Relaxed structures from a DFT study of these cases:
- a Ga dangling bond (backed by two Sb and one O) with added H near the interface of Al2O3 on Ga-terminated GaSb(001)
- a Ga dangling bond (backed by two Sb and one O) near the interface of Al2O3 on Ga-terminated GaSb(001)

They can include metastable forms and reference structures, such as a clean host or a free molecule. Learned potentials proposed many of the starting structures, and made any amorphous part.

A periodic cell (Al62Ga48H3O104Sb40, charge +1), relaxed in r2SCAN:
257
Lattice="12.2634 0 0 0 12.2634 0 -0.6517 0.1208 28.6474" pbc="T T T"
O 9.087 8.489 0.032
Ga 2.76 6.554 0.321
Ga 5.931 2.781 0.351
Ga 0.244 8.507 0.354
Ga 7.238 9.127 0.38
Ga 8.475 6.611 0.475
H 7.154 7.541 1.053
Sb 10.735 1.869 1.388
Sb 4.221 1.371 1.745
Sb 4.558 7.971 1.663
Sb 1.345 10.578 1.747
Sb 7.421 4.492 1.804
Sb 7.963 11.123 1.773
Sb 1.619 4.705 1.871
Sb 10.664 7.371 1.912
Ga 11.948 12.234 3.049
Ga 9.176 3.095 3.209
Ga 5.788 6.153 3.194
Ga 5.997 12.161 3.19
Ga 2.966 9.186 3.328
Ga 9.144 9.21 3.255
Ga 3.004 3.03 3.394
Ga 12.179 5.98 3.482
Sb 1.287 1.472 4.721
Sb 7.54 1.541 4.68
Sb 7.515 7.608 4.712
Sb 4.471 10.727 4.847
Sb 10.623 10.732 4.815
Sb 10.592 4.503 4.945
Sb 4.489 4.607 4.887
Sb 1.462 7.639 4.861
Ga 9.093 0.071 6.245
Ga 6.073 3.047 6.293
Ga 9.007 6.122 6.335
Ga 5.949 9.054 6.301
Ga -0.061 9.23 6.312
Ga 2.888 12.262 6.303
Ga -0.139 2.955 6.427
Ga 2.932 6.094 6.411
Sb 7.31 10.935 7.642
Sb 4.434 1.585 7.791
Sb 10.677 7.634 7.781
Sb 7.543 4.543 7.889
Sb 1.399 4.558 7.919
Sb 1.422 10.707 7.898
Sb 10.555 1.47 7.967
Sb 4.453 7.591 7.966
H 8.38 10.086 8.775
Ga 5.906 0.105 9.403
Ga 2.966 3.05 9.418
Ga 5.971 5.982 9.439
Ga -0.125 6.123 9.414
Ga -0.102 12.222 9.439
Ga 9.048 3.061 9.483
Ga 2.876 9.13 9.458
Ga 9.426 8.931 9.65
Sb 7.602 7.519 10.844
Sb 4.424 10.739 10.844
Sb 1.435 1.526 10.932
Sb 7.473 1.555 11.024
Sb 10.616 4.616 10.958
Sb 4.476 4.465 11.07
Sb 1.35 7.605 11.074
Sb 10.715 10.721 11.088
Ga 6.078 9.179 12.125
Ga -0.053 3.122 12.441
Ga 9.069 6.089 12.529
Ga 2.957 12.256 12.459
Ga 9.086 12.301 12.477
Ga 2.904 6 12.557
Ga -0.119 9.159 12.73
Ga 5.944 2.957 12.78
Sb 4.7 7.594 13.654
Sb 7.447 10.678 13.734
Sb 10.658 1.621 13.946
Sb 1.473 10.81 14.11
Sb 1.393 4.484 14.202
Sb 7.616 4.613 14.159
Sb 10.411 7.673 14.219
Sb 4.287 1.362 14.268
Ga 3.425 9.31 15.102
Ga 5.703 11.675 15.429
Ga 0.056 0.351 15.529
Ga 8.465 9.059 15.512
Ga 9.481 3.344 15.596
Ga 11.84 5.912 15.562
Ga 6.272 6.452 15.573
Ga 2.42 2.53 15.876
O 2.38 7.899 16.018
O 4.827 10.109 16.115
O 6.936 8.178 16.25
O 5.979 2.925 16.32
O 4.441 5.631 16.306
O 10.759 4.586 16.351
O -0.354 9.444 16.368
O 6.981 0.081 16.634
O 1.153 1.375 16.592
Al 0.871 8.349 16.844
O 9.036 10.272 16.913
O 8.766 2.329 16.976
H 3.162 3.233 17.016
Al 3.395 6.816 17.025
Al 7.064 1.806 17.098
Al 5.41 4.337 17.112
O 11.319 12.174 17.081
O 0.321 6.706 17.19
Al 10.793 10.496 17.166
O 6.713 5.542 17.314
Al 5.785 8.985 17.413
O 4.244 8.176 17.84
O 11.265 2.466 17.868
Al 11.474 4.166 17.924
Al 7.857 11.23 17.943
O 6.212 10.525 18.259
Al 0.11 1.012 18.371
O 1.576 8.95 18.378
Al 9.737 1.718 18.48
O 0.923 4.288 18.486
O 9.081 6.943 18.5
O 4.588 3.867 18.644
O 2.724 6.206 18.573
Al 7.467 6.438 18.611
O 8.538 0.357 18.746
O 6.437 1.871 18.753
O 1.125 11.742 18.815
O 4.073 0.494 18.89
Al 0.779 6.072 18.875
O 6.544 7.954 18.889
O 11.125 10.138 18.873
O 11.205 5.451 19.097
Al 3.186 8.744 19.123
Al 4.771 2.13 19.183
Al 0.589 10.162 19.202
O 1.532 1.758 19.401
Al 5.147 11.331 19.473
Al 3.686 5.059 19.571
O 3.57 10.391 19.639
Al 2.476 0.232 19.682
O 8.85 2.711 19.689
O 8.328 10.11 19.656
O 11.008 1.056 19.76
Al 10.17 6.659 19.772
Al 1.163 3.353 19.97
Al 7.619 1.308 20.104
O 7.422 5.431 20.117
Al 9.967 9.913 20.142
Al 7.014 9.025 20.177
O 0.752 7.004 20.339
O 2.598 4.19 20.642
O 10.163 8.259 20.607
O 6.127 0.18 20.651
O 4.754 5.953 20.672
O 5.737 10.06 20.781
O 4.195 2.207 20.857
O 3.27 8.274 20.891
O 0.813 9.746 20.856
Al 8.063 3.897 20.951
O -0.067 3.563 21.2
Al 10.305 1.825 21.254
O 6.896 2.613 21.252
O 2.675 11.807 21.393
O 8.847 0.717 21.453
Al 6.464 6.146 21.539
O 10.37 6.085 21.571
Al 3.393 10.116 21.578
O 7.152 7.905 21.659
Al 1.32 7.999 21.661
O 10.506 10.625 21.727
O 9.565 3.467 21.858
Al 3.838 6.876 21.885
Al 5.526 1.874 21.965
Al 10.937 4.507 21.987
Al 3.054 3.134 22.058
Al 6.182 11.301 22.07
O 1.776 1.873 22.218
Al 10.52 7.706 22.223
Al -0.078 10.208 22.3
O 7.317 4.899 22.474
Al 9.205 11.634 22.468
O 7.777 10.537 22.569
O 11.371 1.593 22.712
O 2.296 6.654 22.691
O -0.215 8.41 22.712
Al 1.993 0.285 22.83
O 2.198 9.355 22.826
O 4.662 10.641 22.869
O 5.186 6.575 22.993
O 6.152 0.643 23.112
Al 0.45 2.865 23.065
Al 7.689 8.821 23.134
O 4.508 2.869 23.168
O 1.972 3.971 23.28
O 0.518 11.587 23.291
O 9.286 8.019 23.469
O 11.613 4.299 23.578
O 9.877 12.142 23.976
O 3.295 0.492 24.077
Al 7.817 4.425 24.05
Al 2.081 5.516 24.095
Al 11.601 0.491 24.166
Al 4.239 11.28 24.436
Al 1.943 9.134 24.536
Al 6.948 1.294 24.577
Al 4 2.061 24.637
O 8.073 2.727 24.6
O 9.184 5.338 24.634
Al 5.089 5.903 24.61
O 6.91 9.034 24.686
O 0.521 1.818 24.755
Al 9.495 7.018 24.968
O 6.454 4.914 25.138
O 3.577 5.15 25.059
Al 11.355 4.982 25.187
O 2.985 10.351 25.202
O 7.632 12.113 25.201
O 0.82 5.614 25.31
O 2.324 7.595 25.311
O 0.396 9.14 25.414
O 5.46 1.64 25.536
O 11.086 6.795 25.583
Al 9.415 12.018 25.737
O 5.146 7.238 25.755
Al 7.01 10.491 25.824
O 5.358 11.317 25.809
O 11.296 11.834 25.823
O 3.005 2.659 25.909
Al 0.525 7.31 26.034
Al 9.193 2.967 26.11
O 10.757 3.704 26.225
O 8.62 7.842 26.181
Al 1.294 2.337 26.265
Al 6.771 7.817 26.292
Al -0.138 10.456 26.503
O 8.755 10.537 26.489
Al 3.591 7.504 26.575
O 9.205 1.283 26.704
Al 3.18 4.379 26.736
Al 5.168 0.497 26.92
Al 6.563 4.656 26.948
Al 3.019 10.503 26.978
O 1.411 3.864 27.249
O 6.425 9.32 27.162
O 7.895 3.498 27.251
Al 9.29 9.095 27.272
O 1.338 10.964 27.316
O 4.932 4.002 27.435
O 6.968 6.327 27.431
O 3.113 6.051 27.5
O 3.486 8.949 27.49
O 11.004 9.467 27.514
O 3.621 12.113 27.539
O 0.838 1.483 27.792
O 0.687 7.476 27.879
O 6.23 1.308 28.113
Ga 8.102 1.694 28.242
Ga 1.852 0.127 28.629
Ga 0.258 3.15 28.637

A periodic cell (Al62Ga48H3O104Sb40, charge +1), relaxed in r2SCAN:
257
Lattice="12.2634 0 0 0 12.2634 0 -0.6517 0.1208 28.6474" pbc="T T T"
O 9.081 8.475 0.026
Ga 5.933 2.771 0.349
Ga 2.761 6.545 0.315
Ga 0.246 8.498 0.351
Ga 7.231 9.11 0.382
Ga 8.48 6.595 0.478
H 7.167 7.52 1.066
Sb 10.74 1.849 1.384
Sb 4.226 1.359 1.741
Sb 4.568 7.954 1.651
Sb 1.356 10.562 1.744
Sb 7.43 4.471 1.806
Sb 7.972 11.114 1.758
Sb 1.627 4.695 1.866
Sb 10.668 7.362 1.907
Ga 11.954 12.215 3.043
Ga 9.172 3.05 3.213
Ga 5.803 6.146 3.191
Ga 9.15 9.2 3.25
Ga 6.01 12.152 3.181
Ga 2.991 9.18 3.325
Ga 3.013 3.022 3.389
Ga -0.079 5.967 3.47
Sb 1.296 1.462 4.711
Sb 7.55 1.5 4.7
Sb 7.511 7.615 4.713
Sb 1.476 7.623 4.841
Sb 4.505 10.709 4.839
Sb 10.622 10.727 4.81
Sb 10.597 4.481 4.923
Sb 4.501 4.594 4.882
Ga 6.085 3.03 6.285
Ga 9.021 6.111 6.296
Ga 6.02 9.118 6.341
Ga -0.07 9.198 6.281
Ga 9.043 12.247 6.286
Ga 2.925 12.257 6.264
Ga -0.132 2.949 6.413
Ga 2.946 6.088 6.398
Sb 4.485 1.533 7.786
Sb 10.653 7.632 7.759
Sb 1.45 10.687 7.838
Sb 7.544 10.715 7.85
Sb 10.545 1.455 7.93
Sb 1.412 4.548 7.905
Sb 7.548 4.545 7.87
Sb 4.477 7.593 7.933
Ga 9.095 9.113 9.262
Ga 5.981 12.261 9.345
Ga 2.993 3.021 9.384
Ga 5.98 5.995 9.428
Ga -0.136 6.128 9.377
Ga 2.892 9.12 9.422
Ga -0.047 12.251 9.352
Ga 9.06 3.061 9.455
Sb 7.628 7.555 10.779
Sb 10.858 10.449 10.776
Sb 4.414 10.745 10.82
Sb 1.439 1.525 10.915
Sb 10.608 4.629 10.931
Sb 7.396 1.615 10.98
Sb 4.458 4.481 11.044
Sb 1.356 7.594 11.043
H 9.814 11.602 11.617
Ga 6.051 9.152 12.065
Ga -0.051 3.148 12.394
Ga 2.957 12.256 12.439
Ga 2.896 6.001 12.542
Ga 9.051 6.11 12.48
Ga 8.816 0.315 12.741
Ga -0.116 9.11 12.725
Ga 5.896 2.999 12.77
Sb 4.695 7.594 13.644
Sb 7.409 10.63 13.73
Sb 10.697 1.676 13.976
Sb 7.608 4.633 14.133
Sb 1.46 10.807 14.078
Sb 1.387 4.48 14.191
Sb 10.393 7.656 14.208
Sb 4.279 1.36 14.259
Ga 3.412 9.304 15.09
Ga 5.685 11.667 15.432
Ga 0.067 0.326 15.532
Ga 8.469 9.047 15.522
Ga 9.461 3.379 15.601
Ga 11.838 5.912 15.56
Ga 6.263 6.451 15.567
Ga 2.417 2.524 15.868
O 2.375 7.897 16.012
O 4.805 10.105 16.115
O 6.926 8.18 16.242
O 5.974 2.922 16.31
O 4.437 5.629 16.299
O 10.748 4.601 16.358
O -0.358 9.439 16.357
O 6.979 0.077 16.618
O 1.155 1.365 16.587
Al 0.868 8.348 16.84
O 9.034 10.269 16.906
O 8.757 2.334 16.963
H 3.15 3.24 17.007
Al 3.39 6.813 17.021
Al 7.057 1.802 17.089
Al 5.405 4.333 17.105
O 11.317 12.165 17.074
O 0.319 6.705 17.186
Al 10.791 10.489 17.162
O 6.709 5.539 17.306
Al 5.777 8.982 17.411
O 4.239 8.17 17.838
O 11.26 2.464 17.854
Al 11.469 4.164 17.924
Al 7.853 11.226 17.939
O 6.205 10.527 18.246
Al 0.104 1.011 18.37
O 1.573 8.949 18.372
Al 9.729 1.722 18.471
O 0.918 4.285 18.482
O 9.076 6.938 18.49
O 4.583 3.862 18.637
O 2.719 6.2 18.567
Al 7.462 6.435 18.605
O 8.534 0.358 18.733
O 6.429 1.863 18.742
O 1.118 11.74 18.812
O 4.066 0.49 18.886
Al 0.775 6.069 18.872
O 6.543 7.954 18.881
O 11.123 10.129 18.867
O 11.202 5.45 19.094
Al 3.182 8.74 19.121
Al 4.766 2.126 19.18
Al 0.587 10.159 19.201
O 1.527 1.756 19.395
Al 5.143 11.327 19.468
Al 3.684 5.055 19.566
O 8.326 10.108 19.643
O 3.565 10.387 19.636
Al 2.47 0.229 19.679
O 8.836 2.714 19.673
O 11.002 1.058 19.751
Al 10.161 6.655 19.768
Al 1.161 3.35 19.967
Al 7.614 1.306 20.095
O 7.419 5.43 20.112
Al 9.963 9.909 20.137
Al 7.014 9.02 20.173
O 0.752 7.002 20.334
O 6.125 0.176 20.642
O 2.596 4.186 20.638
O 10.152 8.255 20.602
O 4.751 5.949 20.666
O 5.738 10.056 20.771
O 4.191 2.203 20.854
Al 8.059 3.893 20.944
O 3.269 8.27 20.888
O 0.811 9.742 20.853
O 6.891 2.609 21.242
O -0.072 3.558 21.193
Al 10.306 1.819 21.252
O 8.846 0.713 21.441
O 2.668 11.804 21.389
Al 6.461 6.141 21.537
O 10.364 6.08 21.564
Al 3.384 10.113 21.575
O 7.15 7.9 21.654
Al 1.317 7.993 21.66
O 10.504 10.623 21.719
O 9.564 3.459 21.845
Al 3.836 6.87 21.882
Al 5.523 1.872 21.962
Al 10.933 4.502 21.982
Al 3.051 3.131 22.056
Al 6.179 11.296 22.062
O 1.773 1.869 22.213
Al 10.514 7.7 22.219
Al -0.081 10.202 22.297
O 7.316 4.891 22.468
Al 9.201 11.631 22.461
O 7.775 10.532 22.557
O 11.371 1.587 22.708
O 2.293 6.649 22.685
O -0.221 8.405 22.704
Al 1.989 0.282 22.828
O 2.192 9.348 22.823
O 4.658 10.636 22.86
O 5.185 6.566 22.989
O 6.151 0.638 23.103
Al 0.448 2.861 23.065
Al 7.686 8.817 23.13
O 4.505 2.863 23.164
O 1.968 3.968 23.276
O 0.515 11.582 23.286
O 9.282 8.016 23.463
O 11.609 4.292 23.571
Al 7.816 4.417 24.046
O 9.874 12.137 23.968
O 3.294 0.485 24.071
Al 2.079 5.513 24.094
Al 11.599 0.484 24.163
Al 4.237 11.271 24.431
Al 1.941 9.124 24.533
Al 6.947 1.283 24.573
Al 4 2.053 24.634
O 8.071 2.718 24.593
O 9.183 5.334 24.621
Al 5.088 5.894 24.608
O 6.906 9.028 24.68
O 0.519 1.81 24.751
Al 9.491 7.013 24.962
O 6.454 4.905 25.135
O 3.577 5.14 25.053
Al 11.348 4.975 25.181
O 2.983 10.343 25.195
O 7.63 12.099 25.19
O 0.814 5.606 25.305
O 2.322 7.582 25.301
O 0.394 9.13 25.41
O 5.459 1.63 25.53
O 11.082 6.788 25.577
Al 9.411 12.005 25.73
O 5.145 7.229 25.751
Al 7.006 10.479 25.822
O 5.356 11.308 25.803
O 11.293 11.823 25.815
O 3.003 2.65 25.904
Al 0.521 7.3 26.031
Al 9.188 2.953 26.108
O 10.75 3.695 26.214
O 8.616 7.834 26.176
Al 1.293 2.328 26.263
Al 6.769 7.805 26.295
Al -0.141 10.446 26.499
O 8.752 10.526 26.484
Al 3.589 7.494 26.569
O 9.201 1.269 26.697
Al 3.18 4.368 26.733
Al 5.166 0.487 26.917
Al 6.563 4.645 26.948
Al 3.015 10.495 26.972
O 7.893 3.485 27.247
O 1.41 3.854 27.244
O 6.42 9.309 27.159
Al 9.287 9.085 27.27
O 1.335 10.957 27.309
O 4.931 3.991 27.431
O 6.967 6.315 27.431
O 3.111 6.041 27.492
O 3.479 8.939 27.481
O 11.002 9.458 27.51
O 3.619 12.103 27.532
O 0.84 1.471 27.788
O 0.687 7.466 27.872
O 6.229 1.296 28.107
Ga 8.102 1.672 28.242
Ga 0.263 3.136 28.639
Ga 1.854 12.38 28.629

A periodic cell (Al62Ga48H3O104Sb40, charge +1), relaxed in r2SCAN:
257
Lattice="12.2634 0 0 0 12.2634 0 -0.6517 0.1208 28.6474" pbc="T T T"
O 9.1 8.468 0.04
Ga 5.931 2.764 0.347
Ga 2.758 6.54 0.324
Ga 0.243 8.487 0.362
Ga 7.252 9.112 0.382
Ga 8.466 6.585 0.475
H 7.148 7.525 1.047
Sb 10.725 1.849 1.383
Sb 4.212 1.352 1.729
Sb 4.55 7.952 1.674
Sb 7.41 4.473 1.814
Sb 1.351 10.556 1.752
Sb 7.954 11.101 1.789
Sb 1.605 4.684 1.876
Sb 10.647 7.344 1.918
Ga 11.907 12.191 3.017
Ga 9.136 3.021 3.205
Ga 5.784 6.144 3.21
Ga 5.963 12.124 3.186
Ga 2.964 9.161 3.349
Ga 9.127 9.181 3.274
Ga 3.023 3.026 3.382
Ga 12.165 5.943 3.5
Sb 1.318 1.4 4.683
Sb 7.493 1.499 4.681
Sb 7.491 7.605 4.738
Sb 10.616 10.711 4.812
Sb 4.486 4.591 4.902
Sb 1.442 7.613 4.871
Sb 4.478 10.688 4.865
Sb 10.507 4.476 4.957
Ga 0.113 3.168 6.205
Ga 8.961 12.202 6.221
Ga 6.073 3.034 6.31
Ga -0.084 9.201 6.323
Ga 2.929 12.237 6.328
Ga 2.946 6.104 6.419
Ga 8.999 6.164 6.38
Ga 5.998 9.102 6.376
Sb 4.486 1.536 7.813
Sb 10.631 7.685 7.829
Sb 7.503 4.583 7.896
Sb 1.429 10.691 7.885
Sb 7.52 10.689 7.863
Sb 1.429 4.583 7.988
Sb 4.454 7.604 7.968
Sb 10.327 1.303 8.116
H 9.424 0.256 9.136
Ga 3.024 3.018 9.435
Ga -0.164 6.17 9.431
Ga 9.153 9.224 9.374
Ga 6.005 12.283 9.374
Ga 8.974 3.156 9.544
Ga 5.967 6.035 9.477
Ga 2.885 9.135 9.468
Ga -0.021 12.191 9.498
Sb 7.644 7.591 10.792
Sb 4.435 10.75 10.844
Sb 1.457 1.551 10.957
Sb 10.618 4.643 10.982
Sb 10.669 10.684 11.032
Sb 7.439 1.57 11.05
Sb 4.48 4.483 11.085
Sb 1.346 7.617 11.082
Ga 6.076 9.167 12.117
Ga 9.106 12.311 12.445
Ga -0.063 3.13 12.458
Ga 9.051 6.139 12.507
Ga 2.964 12.247 12.467
Ga 2.894 6.007 12.564
Ga -0.165 9.165 12.703
Ga 5.925 2.962 12.804
Sb 4.699 7.596 13.655
Sb 7.446 10.69 13.713
Sb 10.652 1.619 13.951
Sb 7.617 4.633 14.142
Sb 1.453 10.8 14.093
Sb 1.389 4.49 14.211
Sb 10.403 7.68 14.223
Sb 4.277 1.364 14.282
Ga 3.417 9.311 15.095
Ga 5.705 11.673 15.42
Ga 0.055 0.345 15.526
Ga 8.457 9.072 15.498
Ga 9.471 3.351 15.59
Ga 11.828 5.916 15.563
Ga 6.274 6.455 15.569
Ga 2.413 2.527 15.883
O 2.376 7.898 16.017
O 4.823 10.11 16.109
O 6.935 8.183 16.245
O 5.974 2.921 16.321
O 4.436 5.626 16.304
O 10.752 4.587 16.351
O -0.355 9.444 16.369
O 6.979 0.08 16.631
O 1.148 1.367 16.597
Al 0.868 8.348 16.843
O 9.033 10.273 16.91
O 8.761 2.332 16.974
H 3.15 3.233 17.026
Al 3.393 6.815 17.021
Al 7.061 1.804 17.097
Al 5.408 4.337 17.108
O 11.315 12.171 17.08
O 0.315 6.706 17.192
Al 10.79 10.494 17.166
O 6.711 5.542 17.309
Al 5.781 8.986 17.406
O 4.243 8.175 17.835
O 11.263 2.465 17.867
Al 11.471 4.164 17.921
Al 7.853 11.23 17.936
O 6.21 10.523 18.257
Al 0.108 1.009 18.366
O 1.574 8.944 18.379
Al 9.735 1.715 18.476
O 0.922 4.287 18.483
O 9.079 6.939 18.503
O 4.587 3.865 18.642
O 2.722 6.208 18.573
Al 7.465 6.434 18.608
O 8.535 0.354 18.744
O 6.433 1.864 18.753
O 1.123 11.738 18.817
O 4.069 0.487 18.889
Al 0.776 6.071 18.873
O 6.541 7.95 18.886
O 11.123 10.133 18.872
O 11.203 5.444 19.099
Al 3.185 8.735 19.121
Al 4.766 2.127 19.176
Al 0.588 10.158 19.201
O 1.53 1.756 19.4
Al 5.144 11.325 19.471
Al 3.684 5.056 19.568
O 3.57 10.381 19.641
Al 2.472 0.231 19.682
O 8.848 2.705 19.689
O 8.328 10.105 19.658
O 11.004 1.051 19.757
Al 10.168 6.654 19.773
Al 1.161 3.351 19.966
Al 7.617 1.302 20.102
O 7.418 5.423 20.115
Al 9.966 9.907 20.141
Al 7.015 9.019 20.173
O 0.749 6.996 20.342
O 2.597 4.185 20.64
O 10.163 8.253 20.609
O 6.119 0.178 20.657
O 4.752 5.947 20.672
O 5.741 10.055 20.779
O 4.192 2.201 20.852
Al 8.06 3.89 20.949
O 3.266 8.266 20.892
O 0.811 9.739 20.856
O -0.065 3.557 21.201
Al 10.3 1.817 21.25
O 6.895 2.605 21.254
O 2.674 11.8 21.393
O 8.844 0.708 21.451
Al 6.462 6.14 21.535
O 10.368 6.078 21.572
Al 3.389 10.108 21.576
O 7.151 7.897 21.657
Al 1.318 7.992 21.661
O 10.505 10.619 21.728
O 9.563 3.46 21.858
Al 3.835 6.868 21.886
Al 5.525 1.854 21.956
Al 10.936 4.5 21.986
Al 3.054 3.124 22.053
Al 6.181 11.29 22.07
O 1.776 1.863 22.218
Al 10.519 7.698 22.224
Al -0.08 10.2 22.299
O 7.316 4.894 22.473
Al 9.203 11.626 22.467
O 7.776 10.528 22.573
O 11.369 1.584 22.708
O 2.294 6.647 22.694
O -0.216 8.403 22.713
Al 1.992 0.275 22.83
O 2.195 9.348 22.828
O 4.66 10.627 22.868
O 5.184 6.568 22.994
O 6.15 0.629 23.114
Al 0.449 2.856 23.059
Al 7.688 8.81 23.133
O 4.507 2.85 23.164
O 1.972 3.961 23.278
O 0.516 11.578 23.291
O 9.284 8.008 23.47
O 11.612 4.289 23.577
Al 7.815 4.412 24.046
O 9.873 12.137 23.977
O 3.292 0.476 24.079
Al 2.08 5.505 24.093
Al 11.599 0.482 24.162
Al 4.237 11.263 24.435
Al 1.94 9.12 24.536
Al 6.946 1.28 24.577
Al 3.999 2.045 24.633
O 8.071 2.715 24.598
O 9.18 5.322 24.638
Al 5.087 5.893 24.609
O 6.911 9.019 24.688
O 0.517 1.807 24.753
Al 9.494 7.004 24.967
O 6.451 4.901 25.135
O 3.577 5.139 25.059
Al 11.357 4.969 25.187
O 2.984 10.335 25.205
O 7.63 12.102 25.21
O 0.821 5.6 25.313
O 2.322 7.583 25.315
O 0.394 9.125 25.418
O 5.458 1.625 25.536
O 11.086 6.781 25.582
Al 9.415 12.005 25.737
O 5.145 7.225 25.759
Al 7.011 10.476 25.825
O 5.357 11.299 25.808
O 11.295 11.818 25.822
O 3.003 2.647 25.905
Al 0.525 7.296 26.036
Al 9.194 2.957 26.105
O 10.759 3.692 26.227
O 8.621 7.825 26.184
Al 1.292 2.324 26.26
Al 6.772 7.803 26.29
Al -0.14 10.441 26.505
O 8.759 10.521 26.488
Al 3.591 7.49 26.578
O 9.208 1.273 26.702
Al 3.18 4.366 26.733
Al 5.168 0.479 26.918
Al 6.561 4.641 26.943
Al 3.02 10.487 26.98
O 7.895 3.485 27.248
O 1.413 3.849 27.25
O 6.434 9.304 27.166
Al 9.292 9.079 27.272
O 1.337 10.95 27.318
O 4.932 3.987 27.433
O 6.968 6.31 27.43
O 3.111 6.036 27.503
O 3.487 8.934 27.494
O 11.006 9.451 27.522
O 3.622 12.097 27.54
O 0.83 1.468 27.786
O 0.684 7.458 27.883
O 6.23 1.291 28.111
Ga 8.099 1.685 28.233
Ga 0.26 3.135 28.631
Ga 1.844 12.375 28.625
